Relaxed point defects in Ac2Sn2O7 (Fd-3m)

Each is one defect in a periodic cell, named by the atoms that it adds and removes. Nearby atoms may have rearranged, and its site needn't be the most stable one. Unless it was free, the lattice is the bulk crystal's, which may come from another functional.

One O vacancy (Ac16O55Sn16), relaxed in r2SCAN:
87
Lattice="0 10.9284 0 -10.9284 0 0 -10.9284 10.9284 10.9284" pbc="T T T"
Ac -2.732 2.731 0.001
Ac -10.913 5.451 0.005
Sn -5.466 5.455 0.01
Ac -8.197 8.202 0
Sn -8.205 2.652 0.08
O -1.388 9.563 0.823
O -6.796 4.061 0.889
O -9.602 10.059 1.336
O -11.767 1.366 1.366
O -4.133 1.366 1.366
O -9.602 3.602 1.396
O -4.081 4.648 1.372
O -9.556 6.83 1.366
O -6.301 6.83 1.366
O -1.885 6.83 1.366
O -4.081 9.013 1.36
O -6.796 9.599 1.844
O -12.317 4.098 1.91
Sn -10.953 2.748 2.748
Sn -13.651 5.486 2.738
Ac -8.197 5.459 2.732
Ac -10.913 8.209 2.727
Sn -5.466 8.206 2.722
Ac -2.732 10.93 2.731
Sn -8.205 11.009 2.652
Ac -5.366 2.793 2.793
O -4.103 6.836 3.566
O -9.602 12.325 3.602
O -14.492 4.106 4.106
O -10.104 4.115 4.115
O -6.821 4.105 4.105
O -12.294 6.304 4.106
O -6.83 7.378 4.089
O -12.294 9.569 4.092
O -8.994 9.603 4.057
O -4.634 9.573 4.087
O -6.796 11.817 4.061
O -12.317 12.838 4.098
O -9.562 6.847 4.63
O -15.009 12.3 4.648
Sn -8.196 8.218 5.443
Ac -16.41 5.483 5.483
Sn -10.922 5.472 5.472
Ac -13.656 8.201 5.46
Ac -10.913 10.933 5.451
Sn -5.466 10.938 5.455
Sn -13.651 13.667 5.486
Ac -8.197 13.66 5.459
O -6.83 9.571 6.283
O -12.294 15.035 6.304
O -15.014 6.83 6.83
O -11.759 6.83 6.83
O -7.37 6.83 6.83
O -9.562 9.031 6.813
O -15.032 10.095 6.825
O -17.23 12.294 6.83
O -12.813 12.294 6.83
O -9.556 12.294 6.83
O -15.032 14.494 6.836
O -9.562 15.558 6.847
O -12.294 9.554 7.356
O -17.758 15.018 7.378
Ac -16.41 8.178 8.178
Sn -10.922 8.188 8.188
Ac -19.125 10.929 8.202
Sn -13.651 10.922 8.175
Sn -16.394 13.651 8.206
Ac -10.913 13.656 8.209
Sn -19.124 16.371 8.218
Ac -13.656 16.388 8.201
O -15.009 12.289 9.013
O -9.562 17.742 9.031
O -10.104 9.546 9.546
O -17.749 9.555 9.555
O -14.492 9.555 9.555
O -12.317 11.751 9.563
O -17.724 12.772 9.599
O -19.923 14.986 9.603
O -15.563 15.016 9.573
O -12.294 15.02 9.569
O -17.758 17.211 9.571
O -12.294 18.285 9.554
O -20.53 12.264 10.059
O -15.032 17.753 10.095
Ac -16.295 10.868 10.868
Sn -10.953 10.913 10.913
Sn -13.651 19.103 10.922
